Relaxed crystal structures

Co2GeO4 (Fd-3m), relaxed in r2SCAN:
{"group": "Fd-3m", "origin": 2, "cell": {"a": 8.315}, "sites": [["Ge", "8a", 0.125, 0.125, 0.125], ["Co", "16d", 0.5, 0.5, 0.5], ["O", "32e", 0.2489, 0.2489, 0.2489]]}

Mn2MoO4 (Fd-3m), relaxed in r2SCAN:
{"group": "Fd-3m", "origin": 2, "cell": {"a": 8.733}, "sites": [["Mo", "8a", 0.125, 0.125, 0.125], ["Mn", "16d", 0.5, 0.5, 0.5], ["O", "32e", 0.2528, 0.2528, 0.2528]]}

CuCr2O4 (I41md), relaxed in r2SCAN:
{"group": "I4_1md", "cell": {"a": 6.013, "c": 7.773}, "sites": [["Cu", "4a", 0, 0, 0], ["Cr", "8b", 0, 0.25, 0.6193], ["O", "8b", 0, 0.2138, 0.365], ["O", "8b", 0, 0.2853, 0.8707]]}
